Relaxed surfaces of B2Se3 (Cc)

Miller indices refer to the conventional cell with roughly a = 5.8 Å, b = 10.1 Å, c = 5.7 Å, beta = 108.5°. A slab's termination, or an adsorbate's site, needn't be the most stable one. Unless it was free, the lattice is the bulk crystal's, which may come from another functional.

A (101) slab (24 B and 36 Se atoms), relaxed in r2SCAN with the first 20 atoms held:
60
Lattice="9.5085 0 0 0 10.4536 0 0 0 22.6219" pbc="T T F"
Se 2.272 0.803 10.433
Se 7.052 1.018 10.435
B 1.156 2.553 10.398
B 5.91 2.674 10.398
Se 2.298 4.209 10.435
Se 7.026 4.423 10.433
Se 7.03 7.818 10.411
Se 2.275 7.862 10.411
B 5.775 6.12 10.501
B 1.02 9.561 10.501
Se 4.64 2.592 12.134
Se 9.394 2.635 12.134
B 8.275 7.779 12.121
B 3.521 7.901 12.121
B 3.385 0.893 12.224
B 8.139 4.334 12.224
Se 9.391 6.03 12.156
Se 4.663 6.245 12.158
Se 9.417 9.436 12.158
Se 4.637 9.65 12.156
Se 1.719 1.253 6.064
Se 6.474 3.974 6.064
Se 7.074 0.841 7.015
Se 2.32 4.385 7.015
Se 2.379 7.698 6.979
Se 7.134 7.982 6.979
B 1.309 2.569 7.227
B 6.063 2.658 7.227
B 1.351 6.126 7.513
B 6.105 9.555 7.513
Se 9.212 6.05 8.432
Se 4.457 9.63 8.432
B 3.526 7.796 8.65
B 8.28 7.884 8.65
Se 4.667 2.649 8.73
Se 9.421 2.578 8.73
Se 4.72 6.069 8.69
Se 9.474 9.611 8.69
B 8.223 0.864 8.795
B 3.469 4.362 8.795
B 1.04 2.54 13.85
B 5.794 2.687 13.85
Se 2.299 7.799 13.826
Se 7.054 7.881 13.826
Se 6.907 0.829 13.934
Se 2.271 0.961 13.902
Se 7.025 4.265 13.902
Se 2.153 4.398 13.934
B 0.985 6.119 13.952
B 5.739 9.562 13.952
B 3.737 7.566 15.205
B 8.491 8.114 15.205
B 8.337 0.793 15.287
B 3.583 4.434 15.287
Se 9.464 2.364 15.61
Se 4.709 2.863 15.61
Se 9.5 6.486 15.686
Se 4.746 9.195 15.686
Se 4.143 6.024 16.289
Se 8.897 9.657 16.289

A (010) slab (12 B and 18 Se atoms), relaxed in r2SCAN:
30
Lattice="5.8525 0 0 -1.8312 5.6012 0 0 0 27.9737" pbc="T T F"
Se 2.903 0.121 6.942
Se 4.911 2.827 7.144
B 4.594 0.919 7.472
Se 0.016 0.025 8.689
B 2.072 0.687 8.733
Se 1.979 2.852 8.777
B 3.972 3.513 8.815
Se 2.917 0.064 10.438
B 1.04 3.674 10.485
Se -0.925 2.876 10.552
Se 2 2.865 12.183
B 3.951 3.658 12.257
Se 0.012 0.053 12.386
B 1.075 3.497 13.932
Se 2.903 0.046 14.021
B 4.917 0.697 14.041
Se 4.914 2.847 13.952
Se 2.023 2.853 15.588
B 1.941 0.858 15.716
Se -0.011 0.064 15.79
Se 2.917 0.076 17.421
B 4.882 0.873 17.488
Se -0.925 2.864 17.535
Se 5.821 0.051 19.197
B 1.961 0.712 19.158
B 4.082 3.488 19.241
Se 2.027 2.826 19.285
B 0.752 3.72 20.502
Se 2.9 0.027 20.83
Se -0.939 2.922 21.032

A (13-3) slab (28 B and 42 Se atoms), relaxed in r2SCAN with the first 30 atoms held:
70
Lattice="10.2691 0 0 -3.3829 9.8036 0 0 0 24.2547" pbc="T T F"
Se 7.579 0.595 10.354
Se 0.79 0.652 10.373
Se 4.245 0.731 10.408
B 2.442 1.908 10.411
B 6.031 1.862 10.384
Se 0.879 5.65 10.439
Se 7.666 5.602 10.387
B 2.65 6.794 10.405
Se 4.325 5.705 10.497
B 5.946 6.896 10.47
Se 2.506 3.065 12.056
Se 5.986 3.122 12.075
Se -0.827 3.201 12.11
B 0.959 4.331 12.086
B 7.638 4.378 12.113
Se 2.594 8.072 12.089
Se 6.075 8.12 12.141
B -2.422 9.264 12.107
Se -0.748 8.174 12.199
B 0.874 9.366 12.172
Se 0.904 0.738 13.791
Se 4.386 0.786 13.843
B 6.157 1.93 13.809
Se 7.703 5.535 13.758
Se 0.914 5.592 13.777
Se 4.369 5.671 13.812
B 2.566 6.847 13.814
B 6.155 6.801 13.788
Se 7.832 0.841 13.901
B 9.454 2.032 13.874
Se 3.861 6.094 6.133
Se 4.137 1.099 6.479
Se 7.304 0.439 6.855
Se 0.862 0.642 6.939
Se 7.633 5.484 6.996
Se 0.741 5.541 7.074
B 2.473 1.676 7.341
B 2.542 6.579 7.27
B 5.839 1.62 7.352
B -1.046 6.485 7.548
Se -0.868 8.109 8.499
Se 5.947 8.078 8.643
B -2.588 9.243 8.646
Se 2.518 3.148 8.716
Se 5.914 3.153 8.695
B 7.743 4.319 8.672
Se 2.491 8.005 8.721
B 4.183 9.295 8.693
Se -0.9 3.145 8.809
B 0.706 4.322 8.785
Se 6.111 3.224 15.45
Se -0.707 3.278 15.531
Se 2.656 7.981 15.481
Se 6.15 8.013 15.482
Se -0.738 8.233 15.505
B -2.513 9.336 15.511
B 1.198 9.319 15.479
B 1.107 4.505 15.582
B 4.336 4.612 15.655
Se 2.745 3.398 15.865
B 6.17 1.716 16.812
B 9.465 1.759 16.849
B 6.369 6.635 16.924
B -0.769 6.862 16.91
Se 0.73 0.6 17.249
Se 4.682 0.541 17.263
Se 0.755 5.677 17.253
Se 4.82 5.558 17.4
Se 7.821 1.251 17.785
Se 7.944 6.333 17.985

A (100) slab (16 B and 24 Se atoms), relaxed in r2SCAN with the first 16 atoms held:
40
Lattice="5.8525 0 0 0 10.4536 0 0 0 25.1023" pbc="T T F"
Se 1.088 1.018 11.745
Se 3.982 2.635 11.739
Se 1.055 7.818 11.739
Se 4.014 9.436 11.745
Se 1.066 4.423 11.759
Se 3.992 6.03 11.759
B 0.143 2.674 12.388
B 3.069 7.779 12.388
B 3.02 4.334 12.551
B 0.094 6.12 12.551
Se 0.14 2.592 14.54
Se 3.098 4.209 14.546
Se 0.172 6.245 14.546
Se 3.066 7.862 14.54
Se 3.076 0.803 14.559
Se 0.15 9.65 14.559
Se 1.687 6.297 8.286
Se 2.088 2.518 8.78
Se 4.51 4.301 8.761
B 2.645 4.724 8.801
Se 4.957 7.958 8.827
Se 4.935 0.835 8.929
Se 2.016 9.629 8.935
B 3.963 2.527 9.626
B 0.974 7.876 9.612
B 3.994 9.509 9.741
B 0.992 0.927 9.766
B 5.062 7.92 15.11
B 2.134 2.527 15.178
B 2.11 9.595 15.327
B 5.02 0.895 15.364
Se 2.121 2.852 17.199
Se 5.121 7.768 17.334
Se 2.191 9.378 17.344
Se 5.123 1.197 17.362
B 4.022 2.852 17.478
B 1.316 7.645 17.508
B 4.089 6.07 17.822
Se 5.066 4.42 18.127
Se 2.17 6.048 18.187
